Relaxed surfaces of CdZnP4 (P41)

Miller indices refer to the conventional cell with roughly a = 5.2 Å, c = 19.1 Å. A slab's termination, or an adsorbate's site, needn't be the most stable one. Unless it was free, the lattice is the bulk crystal's, which may come from another functional.

A (001) slab (4 Cd, 16 P and 4 Zn atoms), relaxed in r2SCAN with the first 12 atoms held:
24
Lattice="5.1888 0 0 0 5.1888 0 0 0 31.6033" pbc="T T F"
Cd 3.298 1.911 11.966
P 1.5 3.722 12.25
P 2.45 0.04 13.483
P 5.142 2.796 13.528
P 4.156 4.382 14.644
Zn 0.675 0.895 14.862
Cd 3.278 3.298 16.741
P 1.466 1.5 17.025
P 5.149 2.45 18.259
P 2.393 5.142 18.303
P 0.807 4.156 19.42
Zn 4.294 0.675 19.638
P 3.89 3.833 7.321
Cd 2.079 2.087 7.527
P 5.178 2.765 8.702
P 2.824 5.179 8.733
P 4.37 1.028 9.865
Zn 0.896 4.515 10.091
Cd 1.92 3.297 21.515
P 3.705 1.478 21.797
P 2.696 0.015 23.033
P 0.111 2.346 23.08
Zn 4.738 4.445 23.942
P 1.145 0.943 24.384

A (110) slab (12 Cd, 48 P and 12 Zn atoms), relaxed in r2SCAN with the first 34 atoms held:
72
Lattice="7.3381 0 0 0 19.1024 0 0 0 26.4542" pbc="T T F"
P 7.314 1.128 11.129
P 1.944 11.957 11.217
P 1.965 7.137 11.319
P 5.43 11.913 11.262
P 5.328 16.733 11.283
P 5.577 2.362 11.523
P 5.679 7.182 11.502
P 1.704 16.688 11.466
P 1.725 2.406 11.568
P 3.693 10.679 11.656
P 0.159 8.298 11.926
Zn 7.183 18.067 12.117
Cd 3.655 0.844 12.246
P 6.037 13.074 13.068
Zn 1.111 13.292 13.072
Cd 2.688 5.619 13.242
Cd 4.65 15.171 13.213
P 2.098 15.455 13.203
P 5.24 5.904 13.251
P 1.301 3.523 13.386
Zn 6.228 3.74 13.382
Cd 3.684 10.395 14.208
Zn 0.155 8.516 14.338
P 7.179 17.849 14.528
P 3.645 1.128 14.799
P 1.761 11.913 14.932
P 5.613 11.957 14.886
P 5.634 7.137 14.988
P 1.659 16.733 14.952
P 5.373 16.688 15.135
P 1.908 2.362 15.192
P 5.394 2.406 15.237
P 2.01 7.182 15.171
P 0.024 10.679 15.325
P 7.061 17.805 7.394
P 5.325 16.554 7.744
P 3.608 1.219 7.833
P 5.343 2.467 7.948
P 1.468 16.887 7.912
P 1.982 2.392 8.096
Zn 3.518 17.982 8.364
Cd 7.302 0.981 8.54
P 2.326 12.811 9.241
P 1.705 6.165 9.365
Cd 1.065 14.956 9.554
P 5.801 15.426 9.551
P 4.971 3.606 9.762
Zn 2.52 4.008 9.801
Cd 6.743 5.379 9.81
Zn 4.376 13.616 9.814
P 3.52 17.852 10.845
Cd 0.041 10.469 10.891
Zn 3.797 8.483 11.211
Zn 3.541 18.034 15.243
Cd 7.298 0.917 15.563
P 3.818 8.301 15.609
Zn 2.962 4.065 16.641
Cd 0.595 14.93 16.644
P 2.367 13.158 16.692
Zn 4.818 13.56 16.654
Cd 6.273 5.405 16.9
P 1.537 5.874 16.903
P 5.633 15.716 17.089
P 5.012 3.26 17.213
Cd 0.036 10.532 17.914
Zn 3.82 8.431 18.091
P 5.356 11.944 18.358
P 5.87 7.335 18.543
P 1.995 12.018 18.506
P 3.73 10.77 18.621
P 2.013 7.003 18.71
P 0.277 8.254 19.06

A (112) slab (12 Cd, 48 P and 12 Zn atoms), relaxed in r2SCAN with the first 24 atoms held:
72
Lattice="7.3381 0 0 0 20.4634 0 0 0 23.3764" pbc="T T F"
Zn 3.824 6.236 10.615
P 1.965 4.715 10.728
P 1.659 15.001 10.71
P 7.179 16.196 10.715
P 5.679 4.691 10.914
P 5.373 14.894 10.865
P 2.368 10.946 11.064
Zn 4.78 11.148 11.146
Cd 0.014 8.036 11.168
P 1.301 0.6 11.361
Zn 6.228 0.805 11.436
P 0.159 5.581 11.711
P 3.645 18.321 11.821
Cd 2.688 2.609 11.978
Cd 0.981 12.851 11.951
P 5.767 13.12 12.044
Zn 3.514 15.948 11.967
P 5.24 2.871 12.089
P 3.693 7.901 12.312
P 5.43 9.194 12.388
P 1.944 9.251 12.361
P 1.908 19.332 12.63
P 5.394 19.357 12.689
Cd 7.324 17.656 12.761
P 5.49 6.002 7.039
P 1.989 5.908 7.346
P 5.969 12.115 7.452
P 1.662 16.275 7.452
P 3.46 17.46 7.472
P 5.215 16.428 7.649
P 4.968 1.854 7.765
Zn 0.033 7.137 7.798
P 3.845 6.677 8.248
Zn 0.721 12.668 8.195
P 0.04 19.832 8.166
Cd 3.714 9.139 8.319
Cd 4.713 14.048 8.45
Zn 2.832 2.247 8.519
Cd 6.281 3.928 8.455
P 1.533 4.196 8.645
P 2.119 14.473 8.604
Zn 7.189 17.485 8.562
P 0.022 9.232 8.9
P 1.737 10.568 8.938
P 5.65 10.604 8.964
P 5.693 0.361 9.146
P 1.715 0.242 9.255
Cd 3.748 19.173 9.377
Zn 0.228 4.711 14.058
P 3.506 14.848 14.1
P 5.605 3.365 14.177
P 5.33 13.652 14.173
P 1.734 13.548 14.329
P 2.08 3.195 14.438
Cd 3.704 6.533 14.535
P 6.045 9.635 14.491
Zn 1.135 10.008 14.582
Zn 7.222 14.931 14.828
P 4.946 19.76 14.795
Zn 2.503 19.964 14.895
Cd 6.609 1.161 15.086
Cd 4.325 11.355 15.086
P 3.874 4.138 15.285
P 7.291 17.191 15.3
P 0.164 6.729 15.386
P 1.795 7.924 15.545
P 5.679 7.807 15.609
Cd 3.436 16.816 15.631
P 1.989 11.899 15.708
P 1.625 1.541 15.754
P 5.513 18.105 16.146
P 1.521 18.23 16.337

A (111) slab (12 Cd, 48 P and 12 Zn atoms), relaxed in r2SCAN with the first 28 atoms held:
72
Lattice="7.3381 0 0 3.669 19.4516 0 0 0 25.2853" pbc="T T F"
Cd 2.688 4.132 10.826
P 3.51 16.591 10.793
P 5.24 4.409 10.889
P 5.328 15.415 10.999
P 9.043 15.337 11.17
P 7.314 18.879 11.508
P 1.908 0.564 12.127
P 6.037 11.485 12.061
Zn 8.449 11.698 12.106
Zn 7.183 16.568 12.069
P 5.394 0.599 12.18
Zn 7.493 6.77 12.449
Cd 4.65 13.517 12.599
P 9.436 13.798 12.644
Cd 3.655 18.389 12.551
Cd 3.684 8.639 12.676
P 5.634 5.293 12.827
P 2.01 5.302 13.015
P 3.828 6.318 13.643
P 5.613 10.046 13.636
P 9.099 9.993 13.673
P 7.362 8.708 13.826
P 4.97 1.353 14.176
Zn 2.559 1.568 14.213
Cd 6.357 3.44 14.429
P 7.179 15.899 14.396
P 1.571 3.717 14.492
P 8.997 14.723 14.602
P 6.897 17.188 7.157
P 5.217 15.83 7.442
P 8.639 16.305 7.798
P 7.269 0.07 8.226
P 2.271 11.98 8.287
Zn 3.461 17.147 8.343
P 1.71 1.162 8.626
P 5.634 1.176 8.696
Cd 7.365 19.033 8.936
P 1.875 5.876 9.038
Zn 4.357 12.618 8.953
Cd 8.351 14.041 8.975
P 5.755 14.454 9.044
P 5.68 5.857 9.289
Zn 3.731 7.169 9.514
Cd 7.381 9.199 9.688
P 7.534 6.771 10.046
P 5.409 10.72 10.039
P 9.306 10.767 10.063
P 3.688 9.412 10.235
P 1.333 2.041 10.578
Zn 6.292 2.328 10.68
P 5.432 14.585 14.809
Zn 3.59 15.969 15.121
P 3.636 18.278 15.135
P 2.402 10.832 15.649
Zn 4.858 11.219 15.7
Cd 7.284 17.92 15.778
P 9.266 19.424 15.819
P 1.667 0.022 15.851
Cd 7.994 12.599 15.94
Zn 3.899 5.926 16.1
Cd 7.409 7.808 16.27
P 1.916 4.63 16.445
P 5.687 13.267 16.533
P 5.717 4.504 16.685
P 5.456 9.294 16.999
P 3.806 8.121 17.063
P 2.012 9.271 17.112
P 7.514 5.55 17.4
Zn 6.404 1.49 17.529
Cd 2.877 2.563 17.748
P 1.215 0.697 17.843
P 5.194 3.211 18.389
